Relaxed point defects in Hg2GeSiAs4 (I-4)

Each is one defect in a periodic cell, named by the atoms that it adds and removes. Nearby atoms may have rearranged, and its site needn't be the most stable one. Unless it was free, the lattice is the bulk crystal's, which may come from another functional.

One interstitial Hg atom (As24Ge6Hg13Si6, charge +2), relaxed in r2SCAN+rVV10:
49
Lattice="2.9583 -8.8748 -5.5764 2.9583 8.8748 -5.5764 8.8748 -2.9583 5.5764" pbc="T T T"
Hg 4.485 -3.071 -8.322
Hg 7.289 -2.818 -8.23
As 4.357 1.339 -7.095
As 4.059 -4.933 -6.747
As 7.768 -0.969 -6.665
Ge 5.788 0.016 -5.656
Ge 5.961 -5.984 -5.638
Hg 8.951 2.844 -5.566
Hg 9.03 -3.174 -5.349
As 12.941 -4.215 -4.397
As 4.604 4.241 -4.353
As 7.12 1.497 -4.253
As 7.149 -4.454 -4.164
As 4.6 -1.497 -4.167
As 4.611 -7.356 -4.13
As 10.449 -1.396 -4.142
Si 5.887 -2.971 -2.855
Si 11.74 -2.861 -2.861
Si 5.852 2.882 -2.884
Si 11.725 2.937 -2.858
Si 5.967 -8.767 -2.847
Hg 2.934 -5.802 -2.774
Hg 8.95 -5.842 -2.786
Hg 2.917 0 -2.777
Hg 8.723 0.077 -2.8
Hg 8.735 5.951 -2.796
As 7.47 -7.544 -1.51
As 1.44 -1.78 -1.52
As 7.345 -1.712 -1.492
As 4.487 1.593 -1.46
As 10.31 1.669 -1.471
As 7.262 4.191 -1.532
As 10.343 -10.333 -1.406
As 4.553 -4.294 -1.434
As 10.417 -4.208 -1.446
Ge 8.853 -8.933 -0.086
Ge 2.974 -3.035 -0.118
Ge 8.811 -3.019 -0.061
Hg 11.596 -0.125 -0.096
Ge 8.754 2.922 -0.113
Hg 0.252 -0.058 -0.026
Hg 5.937 -0.108 -0.003
Hg 11.695 -5.843 0.186
As 10.05 -7.408 1.413
As 7.498 -4.449 1.418
As 10.068 -1.542 1.42
As 4.155 -1.449 1.368
As 7.521 1.414 1.404
Si 8.715 -0.15 2.739

One interstitial Hg atom (As24Ge6Hg13Si6, charge +1, atomic moments summing to 0.5 μB), relaxed in r2SCAN+rVV10:
49
Lattice="2.9583 -8.8748 -5.5764 2.9583 8.8748 -5.5764 8.8748 -2.9583 5.5764" pbc="T T T"
Hg 7.212 -2.79 -8.375
Hg 4.415 -3.057 -8.226
As 4.329 1.412 -7.056
As 4.006 -4.947 -6.673
As 7.746 -1.006 -6.726
Ge 11.808 -0.064 -5.655
Ge 5.757 -0.007 -5.692
Ge 5.972 -5.965 -5.639
Hg 8.924 2.788 -5.594
Hg 8.922 -3.122 -5.444
As 4.627 4.209 -4.429
As 12.881 -4.216 -4.334
As 7.112 1.455 -4.26
As 10.423 -1.416 -4.178
As 4.662 -7.41 -4.148
As 7.176 -4.474 -4.126
As 4.611 -1.486 -4.121
Si 6.022 -8.806 -2.851
Si 5.876 2.904 -2.926
Si 11.754 2.93 -2.858
Hg 2.996 -5.852 -2.794
Hg 9.044 -5.839 -2.786
Si 5.924 -2.964 -2.845
Si 11.733 -2.795 -2.837
Hg 8.785 0.103 -2.809
Hg 8.789 5.922 -2.818
Hg 2.931 0.028 -2.716
As 7.505 -7.543 -1.528
As 4.591 -4.299 -1.451
As 1.434 -1.762 -1.502
As 7.374 -1.686 -1.492
As 4.518 1.639 -1.466
As 10.326 1.708 -1.453
As 7.234 4.241 -1.55
As 10.346 -10.359 -1.373
As 10.436 -4.164 -1.418
Ge 2.999 -3.043 -0.153
Hg 11.506 -0.119 -0.073
Ge 8.715 2.946 -0.136
Ge 8.795 -3.008 -0.048
Hg 5.917 -0.101 -0.033
Hg 0.182 -0.117 0.052
Hg 11.679 -5.799 0.228
As 4.193 -1.481 1.346
As 10.075 -7.429 1.428
As 7.504 -4.498 1.388
As 7.539 1.387 1.385
As 10.048 -1.555 1.466
Si 8.702 -0.149 2.781

One interstitial Si atom (As24Ge6Hg12Si7, charge +4), loosely relaxed in r2SCAN+rVV10:
49
Lattice="2.9583 -8.8748 -5.5764 2.9583 8.8748 -5.5764 8.8748 -2.9583 5.5764" pbc="T T T"
Hg 5.841 2.871 -8.462
Hg 5.858 -2.854 -8.39
Si 8.705 -0.032 -8.423
As 4.525 -4.618 -6.979
As 7.404 -1.327 -6.98
As 4.41 1.277 -7.021
Ge 5.937 -5.985 -5.577
Ge 5.899 -0.015 -5.621
Hg 3.13 3.005 -5.578
Hg 8.911 -2.881 -5.522
Ge 11.809 -0.069 -5.516
Hg 3.033 8.456 -5.506
Hg 3.151 -3.056 -5.432
As 4.517 -7.488 -4.279
As 7.216 1.525 -4.251
As 12.967 -4.453 -4.155
As 7.126 -4.34 -4.236
As 10.484 -1.472 -4.058
As 4.62 -1.409 -4.089
As 4.66 4.5 -4.11
As 10.53 -7.289 -3.862
Si 8.914 -9.016 -3.112
Si 5.93 2.944 -2.863
Si 5.892 -2.921 -2.83
Si 11.792 -2.935 -2.773
Hg 2.885 0.136 -2.838
Hg 8.804 0.133 -2.782
Si 11.876 2.865 -2.788
Hg 8.938 5.358 -2.755
Hg 8.791 -5.377 -2.644
As 7.494 -7.728 -1.678
As 4.477 -4.331 -1.594
As 10.329 -10.177 -1.549
As 1.563 -1.738 -1.536
As 7.437 -1.719 -1.475
As 4.489 1.672 -1.454
As 10.421 1.617 -1.406
As 7.228 4.167 -1.316
As 10.56 -4.227 -1.237
Hg 5.917 -0.066 -0.258
Ge 3.03 -3.083 -0.127
Ge 8.83 2.869 -0.064
Ge 8.981 -2.88 0.002
Hg 5.856 -5.687 0.095
As 7.778 -4.529 1.339
As 10.165 -7.386 1.363
As 10.191 -1.303 1.381
As 4.193 -1.597 1.605
Si 8.985 0.052 2.85

One interstitial Si atom (As24Ge6Hg12Si7, charge +2), loosely relaxed in r2SCAN+rVV10:
49
Lattice="2.9583 -8.8748 -5.5764 2.9583 8.8748 -5.5764 8.8748 -2.9583 5.5764" pbc="T T T"
Hg 5.93 -0.052 -11.098
Hg 6.12 -2.796 -7.943
As 4.682 1.134 -7.262
As 4.371 -4.584 -6.978
As 7.712 -1.211 -6.826
Hg 3.148 2.312 -5.681
Ge 5.891 -5.927 -5.604
Ge 6.005 -0.022 -5.566
Hg 2.97 -2.919 -5.468
Hg 8.928 2.881 -5.524
Hg 9.047 -3.101 -5.35
As 4.51 4.356 -4.326
As 4.535 -7.34 -4.151
As 13.088 -4.534 -4.238
As 7.117 -4.378 -4.162
As 10.632 -1.499 -4.082
As 4.613 -1.432 -4.137
As 7.169 1.564 -4.108
Si 5.882 -8.787 -2.865
Hg 2.979 -5.61 -2.857
Hg 8.786 -5.844 -2.772
Si 11.872 -3.061 -2.811
Si 5.864 -2.921 -2.809
Si 5.797 2.987 -2.818
Hg 2.995 0.111 -2.733
Hg 8.924 0.07 -2.735
As 7.287 4.391 -1.625
As 10.497 -10.119 -1.46
As 7.365 -7.591 -1.463
As 7.404 -1.693 -1.504
As 1.43 -1.603 -1.52
As 10.413 -4.295 -1.431
As 4.514 1.684 -1.353
As 4.521 -4.215 -1.342
As 10.449 1.738 -1.334
Ge 8.685 3.037 -0.191
Ge 8.887 -8.923 -0.089
Ge 8.848 -3.026 -0.072
Ge 2.884 -2.906 -0.103
Hg 6.011 -0.113 -0.011
Si 10.836 1.594 1.209
As 4.131 -1.381 1.335
As 10.06 -7.319 1.352
As 7.508 -4.409 1.432
As 10.09 -1.495 1.399
As 7.484 1.543 1.367
Si 8.843 -5.852 2.726
Hg 5.912 -2.702 2.718
Si 8.894 0.139 2.651

One interstitial Si atom (As24Ge6Hg12Si7, charge +3, atomic moments summing to 0.5 μB), loosely relaxed in r2SCAN+rVV10:
49
Lattice="2.9583 -8.8748 -5.5764 2.9583 8.8748 -5.5764 8.8748 -2.9583 5.5764" pbc="T T T"
Hg 5.881 -2.869 -8.364
Si 8.741 -0.019 -8.445
Hg 5.886 2.895 -8.44
As 4.495 -4.636 -7.012
As 7.434 -1.32 -6.991
As 4.423 1.265 -7.041
Ge 5.934 -5.975 -5.604
Ge 5.91 -0.023 -5.627
Hg 3.118 2.973 -5.592
Hg 3.12 -3.063 -5.472
Hg 8.93 -2.912 -5.534
Ge 11.798 -0.053 -5.487
Hg 3 8.53 -5.517
As 4.537 -7.475 -4.276
As 7.136 -4.356 -4.234
As 7.196 1.533 -4.241
As 12.994 -4.455 -4.141
As 4.625 -1.443 -4.118
As 4.633 4.474 -4.125
As 10.469 -1.48 -4.042
Si 8.883 -8.939 -2.975
Si 5.915 2.954 -2.856
Si 11.791 -2.95 -2.78
Si 5.896 -2.936 -2.829
Hg 2.922 0.1 -2.837
Hg 8.789 0.138 -2.774
Si 11.864 2.891 -2.796
Hg 8.955 5.545 -2.764
Hg 8.789 -5.51 -2.671
As 10.377 -10.175 -1.467
As 7.375 -7.653 -1.537
As 4.483 -4.307 -1.543
As 1.54 -1.72 -1.518
As 7.429 -1.718 -1.479
As 4.505 1.663 -1.451
As 10.425 1.624 -1.411
As 7.279 4.193 -1.375
As 10.527 -4.253 -1.281
Hg 5.935 -0.071 -0.195
Ge 2.998 -3.061 -0.1
Ge 8.846 2.901 -0.067
Hg 5.901 -5.789 0.037
Ge 8.957 -2.923 -0.011
As 10.174 -7.383 1.396
As 7.724 -4.522 1.353
As 10.201 -1.361 1.37
As 4.237 -1.526 1.518
As 7.575 1.525 1.631
Si 8.969 0.006 2.799

One interstitial Si atom (As24Ge6Hg12Si7, charge +1, atomic moments summing to 0.5 μB), loosely relaxed in r2SCAN+rVV10:
49
Lattice="2.9583 -8.8748 -5.5764 2.9583 8.8748 -5.5764 8.8748 -2.9583 5.5764" pbc="T T T"
Hg 6.162 -2.968 -7.629
As 4.661 1.149 -7.251
As 4.292 -4.58 -6.909
As 7.729 -1.186 -6.818
Hg 14.465 -2.816 -5.732
Ge 11.804 -0.098 -5.673
Ge 5.87 -5.942 -5.61
Ge 5.995 -0.028 -5.577
Hg 3.114 2.147 -5.545
Hg 8.797 2.958 -5.547
Hg 8.956 -3.179 -5.348
As 4.529 -7.465 -4.266
As 13.02 -4.511 -4.326
As 4.506 4.317 -4.334
As 4.635 -1.495 -4.159
As 7.118 -4.479 -4.078
As 10.625 -1.601 -4.118
As 7.185 1.52 -4.081
Hg 3.101 -5.726 -2.951
Si 5.9 -8.795 -2.88
Si 11.875 -3.085 -2.784
Si 5.886 -2.945 -2.787
Hg 8.963 -0.039 -2.837
Si 5.808 2.935 -2.824
Hg 8.849 -5.956 -2.672
Hg 3.103 -0.034 -2.599
As 7.237 4.44 -1.701
As 10.527 -9.792 -1.601
As 7.367 -1.655 -1.474
As 7.289 -7.587 -1.395
As 10.378 -4.262 -1.407
As 4.436 -4.177 -1.376
As 1.339 -1.562 -1.431
As 10.355 1.775 -1.371
As 4.544 1.683 -1.307
Ge 8.537 3.078 -0.238
Ge 2.831 -2.883 -0.059
Ge 8.832 -2.964 -0.048
Hg 5.915 -0.194 0.118
Hg 11.691 -5.864 0.194
Si 11.102 2.09 0.911
As 7.513 1.514 1.334
As 10.027 -7.417 1.432
As 7.527 -4.456 1.399
As 4.149 -1.513 1.481
As 10.09 -1.565 1.556
Si 9.584 0.672 2.05
Si 8.856 -5.864 2.745
Hg 6.156 -2.752 2.885

One interstitial Ge atom (As24Ge7Hg12Si6, charge +4), loosely relaxed in r2SCAN+rVV10:
49
Lattice="2.9583 -8.8748 -5.5764 2.9583 8.8748 -5.5764 8.8748 -2.9583 5.5764" pbc="T T T"
Hg 5.881 -2.868 -8.403
Si 8.685 -0.027 -8.402
Hg 5.792 2.924 -8.445
As 4.526 -4.589 -6.962
As 7.387 -1.33 -6.963
As 4.403 1.287 -7.005
Ge 5.93 -5.956 -5.554
Ge 5.893 -0.006 -5.605
Hg 3.065 2.984 -5.575
Hg 8.894 -2.871 -5.491
Ge 11.799 -0.056 -5.48
Hg 3.031 8.528 -5.483
Hg 3.146 -3.013 -5.44
As 7.215 1.544 -4.253
As 4.505 -7.445 -4.236
As 7.145 -4.355 -4.189
As 12.984 -4.434 -4.133
As 4.626 -1.406 -4.066
As 4.634 4.473 -4.126
As 10.482 -1.471 -4.03
Ge 8.904 -8.982 -3.094
Si 5.936 2.967 -2.855
Si 5.888 -2.927 -2.807
Hg 2.886 0.115 -2.8
Hg 8.778 0.132 -2.784
Si 11.843 2.898 -2.773
Hg 8.827 5.526 -2.808
Hg 8.866 -5.468 -2.693
Si 11.787 -2.932 -2.749
As 7.412 -7.698 -1.582
As 4.474 -4.335 -1.571
As 10.378 -10.167 -1.459
As 1.53 -1.726 -1.505
As 7.444 -1.733 -1.456
As 4.47 1.711 -1.455
As 10.403 1.626 -1.408
As 7.234 4.208 -1.321
As 10.537 -4.224 -1.231
Hg 5.907 -0.046 -0.333
Ge 2.989 -3.102 -0.135
Ge 8.859 2.931 -0.082
Ge 8.959 -2.898 0.039
Hg 5.911 -5.728 0.056
As 10.137 -7.329 1.361
As 7.712 -4.484 1.398
As 10.177 -1.322 1.421
As 4.128 -1.556 1.515
As 7.623 1.602 1.654
Si 8.99 0.071 2.872

One interstitial Ge atom (As24Ge7Hg12Si6, charge +2), loosely relaxed in r2SCAN+rVV10:
49
Lattice="2.9583 -8.8748 -5.5764 2.9583 8.8748 -5.5764 8.8748 -2.9583 5.5764" pbc="T T T"
Si 8.791 0.02 -8.42
Hg 5.779 -2.545 -8.02
As 4.683 1.038 -7.297
As 4.337 -4.687 -7
As 7.651 -1.323 -6.836
Hg 3.564 2.569 -5.695
Ge 5.889 -5.977 -5.61
Ge 6.006 -0.08 -5.556
Ge 11.772 -0.086 -5.629
Hg 2.999 -2.977 -5.494
Hg 3.023 8.757 -5.536
Hg 9.03 -3.18 -5.379
As 7.09 -4.417 -4.162
As 12.99 -4.427 -4.243
As 7.161 1.573 -4.179
As 4.524 -7.383 -4.147
As 4.59 -1.462 -4.121
As 10.494 -1.483 -4.075
As 4.546 4.489 -4.087
Hg 2.936 -5.655 -2.895
Hg 8.777 -5.847 -2.755
Si 5.84 -2.96 -2.8
Si 11.753 -3.011 -2.809
Hg 2.94 0.123 -2.783
Si 5.82 2.928 -2.805
Hg 8.799 0.104 -2.748
As 7.321 4.271 -1.567
As 7.35 -7.645 -1.487
As 1.436 -1.667 -1.539
As 7.374 -1.718 -1.497
As 10.363 -10.272 -1.379
As 4.493 -4.278 -1.365
As 10.396 -4.309 -1.398
As 4.507 1.624 -1.359
As 10.445 1.645 -1.399
Ge 2.886 -2.967 -0.097
Ge 8.865 -2.988 -0.06
Ge 8.744 2.931 -0.136
Hg 6.028 -5.981 0.01
Hg 6.02 -0.118 0.006
As 10.034 -7.339 1.321
As 4.107 -1.396 1.313
Ge 10.741 1.347 1.27
As 7.519 -4.392 1.436
As 10.117 -1.395 1.373
As 7.491 1.477 1.447
Si 8.812 -5.887 2.714
Hg 5.797 -2.786 2.695
Si 8.743 -0.049 2.801

One interstitial Ge atom (As24Ge7Hg12Si6, charge +3, atomic moments summing to 0.6 μB), loosely relaxed in r2SCAN+rVV10:
49
Lattice="2.9583 -8.8748 -5.5764 2.9583 8.8748 -5.5764 8.8748 -2.9583 5.5764" pbc="T T T"
Hg 5.887 -2.871 -8.359
Si 8.737 -0.018 -8.417
Hg 5.829 2.944 -8.42
As 4.48 -4.614 -7
As 7.43 -1.326 -6.967
As 4.403 1.269 -7.026
Ge 5.904 5.783 -5.683
Ge 5.926 -5.945 -5.586
Ge 5.905 -0.012 -5.617
Hg 3.057 2.943 -5.575
Hg 3.108 -3.018 -5.48
Hg 8.905 -2.935 -5.494
Ge 11.801 -0.045 -5.461
Hg 3.06 8.582 -5.469
As 4.545 -7.424 -4.212
As 7.158 -4.391 -4.174
As 7.18 1.542 -4.22
As 13.025 -4.415 -4.132
As 4.634 -1.442 -4.105
As 4.593 4.451 -4.13
As 10.464 -1.48 -4.035
Ge 8.874 -8.922 -2.968
Si 5.897 -2.943 -2.815
Si 11.779 -2.948 -2.769
Hg 2.926 0.086 -2.813
Hg 8.794 0.146 -2.773
Si 11.825 2.929 -2.788
Si 5.908 2.978 -2.844
Hg 8.844 5.762 -2.783
Hg 8.836 -5.668 -2.686
As 4.475 -4.309 -1.526
As 1.516 -1.713 -1.503
As 7.442 -1.73 -1.48
As 4.484 1.696 -1.45
As 10.448 -10.177 -1.364
As 7.302 -7.631 -1.422
As 10.42 1.643 -1.403
As 7.289 4.239 -1.392
As 10.491 -4.267 -1.301
Hg 5.96 -0.034 -0.271
Ge 8.89 2.983 -0.088
Ge 8.932 -2.951 0.005
Hg 5.885 -5.757 0.094
As 10.147 -7.325 1.393
As 7.649 -4.449 1.428
As 4.155 -1.475 1.379
As 10.177 -1.392 1.395
As 7.631 1.535 1.508
Si 8.962 0.029 2.797

One interstitial Ge atom (As24Ge7Hg12Si6, charge +1, atomic moments summing to 0.6 μB), loosely relaxed in r2SCAN+rVV10:
49
Lattice="2.9583 -8.8748 -5.5764 2.9583 8.8748 -5.5764 8.8748 -2.9583 5.5764" pbc="T T T"
Hg 6.103 -2.717 -8.188
As 4.596 1.126 -7.235
As 4.296 -4.692 -6.994
As 7.654 -1.254 -6.847
Hg 3.282 2.587 -5.672
Ge 5.891 -5.965 -5.633
Ge 11.777 -0.089 -5.603
Ge 5.968 -0.043 -5.592
Hg 2.981 -2.94 -5.513
Hg 3.019 8.702 -5.49
Hg 9.027 -3.134 -5.439
As 4.552 -7.396 -4.164
As 13.017 -4.49 -4.177
As 7.126 -4.41 -4.197
As 7.176 1.537 -4.186
As 4.603 4.411 -4.208
As 4.601 -1.455 -4.141
As 10.502 -1.499 -4.07
Hg 2.954 -5.704 -2.875
Si 5.883 -8.832 -2.848
Hg 8.772 -5.847 -2.754
Si 5.879 -2.95 -2.84
Si 11.776 -3.019 -2.815
Hg 2.919 0.087 -2.759
Si 5.849 2.931 -2.848
Hg 8.806 0.071 -2.741
As 7.299 4.277 -1.604
As 7.365 -7.627 -1.457
As 1.451 -1.699 -1.513
As 7.34 -1.694 -1.467
As 4.537 -4.263 -1.424
As 10.378 -4.274 -1.403
As 4.5 1.648 -1.413
As 10.424 1.64 -1.4
As 10.333 -10.326 -1.323
Ge 2.972 -2.968 -0.093
Ge 8.73 2.968 -0.145
Hg 5.999 -5.958 0.027
Ge 8.833 -2.98 -0.048
Hg 6.019 -0.003 0.014
As 10.064 -7.35 1.335
As 4.162 -1.354 1.301
As 10.063 -1.429 1.421
Ge 10.57 1.423 1.403
As 7.528 -4.412 1.451
As 7.526 1.494 1.49
Si 8.821 -5.915 2.728
Hg 5.796 -2.797 2.694
Si 8.698 -0.086 2.851

Hg in place of one As atom (As23Ge6Hg13Si6, charge +1), relaxed in r2SCAN+rVV10:
48
Lattice="2.9583 -8.8748 -5.5764 2.9583 8.8748 -5.5764 8.8748 -2.9583 5.5764" pbc="T T T"
Hg 5.774 -3.135 -8.537
Si 8.839 -0.086 -8.449
Hg 5.8 2.953 -8.282
As 7.399 -1.493 -7.247
As 4.351 -4.642 -6.97
As 4.354 1.202 -6.982
Ge 6.049 -0.134 -5.796
Ge 5.87 -5.94 -5.574
Ge 11.865 -0.056 -5.575
Hg 8.66 -2.87 -5.467
Hg 2.934 2.87 -5.509
As 13.116 -4.384 -4.175
As 10.55 -1.57 -4.198
As 4.682 -1.512 -4.249
As 4.684 4.343 -4.188
As 4.596 -7.409 -4.094
As 7.155 -4.462 -4.106
Hg 7.015 1.523 -4.136
Si 5.878 -2.968 -2.823
Si 11.8 -2.996 -2.797
Hg 3.108 0.036 -2.832
Hg 8.86 -5.944 -2.749
Hg 8.805 6.016 -2.717
Hg 9.187 -0.032 -2.632
Si 6 3.169 -2.597
As 7.365 -7.742 -1.463
As 1.534 -1.654 -1.488
As 7.352 -1.614 -1.523
As 10.44 -10.195 -1.384
As 4.487 -4.3 -1.402
As 10.355 -4.258 -1.408
As 4.505 1.768 -1.424
As 10.444 1.783 -1.345
As 7.352 4.451 -1.222
Hg 6.266 -5.844 -0.161
Hg 5.931 0.03 -0.069
Hg 11.797 -5.917 0.047
Ge 2.971 -2.983 -0.024
Ge 8.846 -2.906 -0.039
Hg 0.113 -0.056 0.017
Ge 8.83 3.007 0.029
As 4.272 -1.435 1.342
As 10.119 -7.358 1.432
As 7.56 1.447 1.426
As 7.566 -4.359 1.496
As 10.128 -1.468 1.483
Si 8.889 -5.862 2.763
Si 8.84 0.004 2.796

Hg in place of one As atom (As23Ge6Hg13Si6, charge +3), relaxed in r2SCAN+rVV10:
48
Lattice="2.9583 -8.8748 -5.5764 2.9583 8.8748 -5.5764 8.8748 -2.9583 5.5764" pbc="T T T"
Hg 5.732 -3.052 -8.51
Si 8.84 -0.043 -8.431
Hg 5.825 3.044 -8.36
As 7.459 -1.477 -7.189
As 4.381 -4.658 -6.992
As 4.452 1.254 -7.015
Ge 5.984 -0.197 -5.755
Ge 5.884 -5.937 -5.564
Ge 11.878 -0.064 -5.577
Hg 2.963 2.795 -5.496
Hg 8.8 -2.867 -5.447
As 7.184 -4.429 -4.152
As 13.122 -4.333 -4.231
As 4.649 -1.533 -4.237
As 4.641 4.37 -4.189
As 4.589 -7.385 -4.094
As 10.585 -1.542 -4.135
Hg 7.091 1.521 -4.113
Hg 8.853 -5.909 -2.77
Si 5.889 -2.978 -2.814
Hg 3.044 0.012 -2.825
Si 11.842 -3.004 -2.741
Hg 8.79 6.017 -2.744
Hg 9.12 -0.064 -2.559
Si 5.867 3.197 -2.582
As 7.388 -7.724 -1.466
As 1.506 -1.676 -1.497
As 7.315 -1.618 -1.481
As 10.431 -10.215 -1.4
As 4.489 -4.304 -1.398
As 10.348 -4.243 -1.403
As 4.485 1.704 -1.433
As 10.476 1.733 -1.347
As 7.374 4.368 -1.286
Hg 6.241 -5.861 -0.183
Hg 11.79 -5.936 -0.041
Ge 2.962 -2.967 -0.032
Ge 8.833 -2.913 -0.026
Hg 0.161 -0.019 -0.019
Hg 5.92 0.04 -0.01
Ge 8.859 2.959 0.044
As 10.109 -7.339 1.388
As 4.245 -1.429 1.357
As 7.556 1.456 1.449
As 7.532 -4.377 1.486
As 10.113 -1.481 1.478
Si 8.864 -5.874 2.745
Si 8.829 -0.005 2.791

Hg in place of one As atom (As23Ge6Hg13Si6, charge -1), relaxed in r2SCAN+rVV10:
48
Lattice="2.9583 -8.8748 -5.5764 2.9583 8.8748 -5.5764 8.8748 -2.9583 5.5764" pbc="T T T"
Hg 5.787 -3.058 -8.467
Si 8.875 -0.063 -8.399
Hg 5.874 3.077 -8.081
As 7.383 -1.409 -7.162
As 4.313 -4.637 -6.967
As 4.336 1.206 -6.99
Ge 5.919 -0.147 -5.695
Ge 5.942 5.838 -5.562
Ge 5.749 -5.947 -5.47
Hg 8.671 -2.927 -5.518
Hg 2.961 2.922 -5.537
Hg 9.111 2.352 -5.157
As 13.093 -4.38 -4.183
As 4.551 -1.597 -4.206
As 10.534 -1.577 -4.246
As 7.074 -4.416 -4.101
As 4.635 4.366 -4.123
As 4.522 -7.419 -3.973
Hg 6.804 1.452 -3.99
Hg 9.201 0.193 -2.93
Hg 8.854 -5.818 -2.78
Si 11.795 -2.961 -2.828
Hg 3.072 0.06 -2.816
Hg 8.845 5.915 -2.812
Si 5.807 -2.981 -2.741
Si 5.826 3.063 -2.512
As 7.395 -1.55 -1.647
As 7.463 -7.693 -1.532
As 1.559 -1.701 -1.475
As 10.475 -10.274 -1.431
As 10.385 -4.222 -1.401
As 4.369 1.737 -1.259
As 10.451 1.791 -1.338
As 7.319 4.376 -1.285
As 4.647 -4.372 -1.156
Ge 8.932 -8.978 -0.073
Ge 8.833 -2.868 -0.097
Hg 5.982 -0.034 -0.057
Hg 0.168 -0.082 0.03
Ge 8.823 2.99 0.025
Hg 11.692 -6.014 0.095
As 7.554 -4.436 1.326
As 10.137 -1.453 1.428
As 4.247 -1.449 1.362
As 7.55 1.462 1.445
As 10.066 -7.436 1.506
Si 8.866 -5.821 2.757
Si 8.847 -0.015 2.773

Hg in place of one As atom (As23Ge6Hg13Si6, charge -3), loosely relaxed in r2SCAN+rVV10:
48
Lattice="2.9583 -8.8748 -5.5764 2.9583 8.8748 -5.5764 8.8748 -2.9583 5.5764" pbc="T T T"
Hg 5.819 -3.121 -8.345
Hg 6.026 3.073 -8.06
As 7.388 -1.345 -7.167
As 4.374 1.243 -7.049
As 4.203 -4.591 -6.909
Ge 5.978 0.004 -5.69
Hg 8.638 -2.945 -5.558
Ge 5.972 5.881 -5.553
Hg 3.016 8.812 -5.558
Ge 5.699 -5.884 -5.472
Hg 3.032 2.862 -5.46
Hg 8.745 2.427 -5.15
As 10.629 -1.669 -4.349
As 4.528 -1.487 -4.318
As 13.129 -4.471 -4.153
As 7.031 -4.368 -4.08
As 4.665 4.413 -4.104
As 4.555 -7.462 -4.015
Hg 6.852 1.138 -3.6
Hg 9.314 0.123 -3.085
Si 11.838 -2.986 -2.855
Si 5.981 -8.945 -2.836
Si 5.77 -2.82 -2.831
Hg 3.051 0.063 -2.775
Hg 8.804 -5.84 -2.721
Si 11.845 2.912 -2.717
Si 5.845 3.05 -2.584
As 7.384 -1.405 -1.756
As 10.448 -10.266 -1.506
As 7.364 -7.632 -1.427
As 10.312 -4.129 -1.448
As 1.536 -1.699 -1.436
As 10.464 1.65 -1.275
As 4.329 1.827 -1.271
As 7.327 4.352 -1.315
As 4.714 -4.238 -1.201
Ge 8.957 -8.947 -0.092
Ge 8.662 -2.853 -0.076
Hg 5.962 0.043 -0.11
Ge 8.838 2.947 0.005
Hg 11.546 -5.84 0.135
As 7.674 -4.67 1.322
As 4.341 -1.465 1.382
As 10.125 -1.485 1.412
As 10.144 -7.49 1.541
As 7.545 1.47 1.461
Hg 6.011 -3.151 2.65
Si 8.884 -0.022 2.746

Hg in place of one As atom (As23Ge6Hg13Si6, charge +2, atomic moments summing to 0.6 μB), relaxed in r2SCAN+rVV10:
48
Lattice="2.9583 -8.8748 -5.5764 2.9583 8.8748 -5.5764 8.8748 -2.9583 5.5764" pbc="T T T"
Hg 5.751 -3.097 -8.521
Si 8.845 -0.061 -8.444
Hg 5.818 2.991 -8.314
As 7.426 -1.479 -7.225
As 4.362 -4.647 -6.977
As 4.395 1.234 -6.993
Ge 6.006 -0.17 -5.774
Ge 5.877 -5.934 -5.569
Ge 11.872 -0.06 -5.577
Hg 8.713 -2.872 -5.468
Hg 2.938 2.85 -5.498
As 13.121 -4.358 -4.202
As 10.567 -1.567 -4.18
As 4.662 -1.536 -4.247
As 4.666 4.362 -4.188
As 4.595 -7.397 -4.097
As 7.174 -4.452 -4.123
Hg 7.048 1.514 -4.121
Hg 8.861 -5.937 -2.752
Si 5.889 -2.973 -2.817
Si 11.821 -3.001 -2.767
Hg 3.087 0.018 -2.832
Hg 8.8 6.02 -2.73
Hg 9.166 -0.049 -2.614
Si 5.936 3.181 -2.592
As 7.373 -7.731 -1.458
As 1.523 -1.662 -1.493
As 7.34 -1.612 -1.508
As 10.438 -10.203 -1.391
As 4.49 -4.3 -1.398
As 10.349 -4.25 -1.406
As 4.492 1.738 -1.429
As 10.454 1.762 -1.349
As 7.365 4.412 -1.255
Hg 6.25 -5.849 -0.164
Hg 11.776 -5.932 0.008
Ge 2.969 -2.97 -0.028
Ge 8.841 -2.905 -0.033
Hg 0.137 -0.038 -0.002
Hg 5.928 0.035 -0.05
Ge 8.842 2.984 0.041
As 4.265 -1.429 1.347
As 10.111 -7.356 1.42
As 7.558 1.448 1.438
As 7.552 -4.364 1.492
As 10.126 -1.476 1.484
Si 8.878 -5.866 2.756
Si 8.838 -0.002 2.794

Hg in place of one As atom (As23Ge6Hg13Si6, charge -2, atomic moments summing to 0.5 μB), relaxed in r2SCAN+rVV10:
48
Lattice="2.9583 -8.8748 -5.5764 2.9583 8.8748 -5.5764 8.8748 -2.9583 5.5764" pbc="T T T"
Hg 5.671 -2.942 -8.42
Si 8.896 -0.092 -8.401
Hg 5.873 3.067 -8.105
As 7.427 -1.449 -7.139
As 4.314 -4.659 -6.954
As 4.363 1.153 -7.043
Ge 5.953 -0.147 -5.726
Ge 11.893 -0.132 -5.624
Ge 5.782 -5.963 -5.481
Hg 8.772 -2.942 -5.464
Hg 3.086 2.864 -5.524
Ge 5.955 5.822 -5.537
Hg 9.051 2.439 -5.236
As 13.043 -4.341 -4.242
As 4.57 -1.54 -4.198
As 10.5 -1.497 -4.158
As 7.057 -4.388 -4.108
Hg 6.733 1.537 -4.086
As 4.536 4.49 -4.072
As 4.549 -7.438 -3.978
Hg 8.984 0.338 -3.001
Hg 8.802 -5.802 -2.757
Si 11.746 -2.965 -2.849
Hg 3.03 0.101 -2.813
Si 11.828 2.986 -2.754
Hg 8.853 5.877 -2.8
Si 5.789 -2.958 -2.736
Si 5.779 3.12 -2.587
As 7.435 -1.593 -1.648
As 7.462 -7.718 -1.509
As 1.596 -1.731 -1.476
As 10.484 -10.292 -1.426
As 10.391 -4.25 -1.392
As 4.412 1.737 -1.277
As 10.477 1.69 -1.311
As 7.322 4.329 -1.296
As 4.644 -4.389 -1.17
Ge 8.819 -2.925 -0.059
Hg 6.047 -0.038 -0.087
Hg 0.207 -0.102 0.011
Ge 8.847 2.932 0.001
Hg 11.739 -5.994 0.136
As 7.591 -4.497 1.393
As 4.289 -1.453 1.351
As 10.135 -1.436 1.399
As 10.082 -7.443 1.499
As 7.546 1.472 1.476
Si 8.85 -0.025 2.773
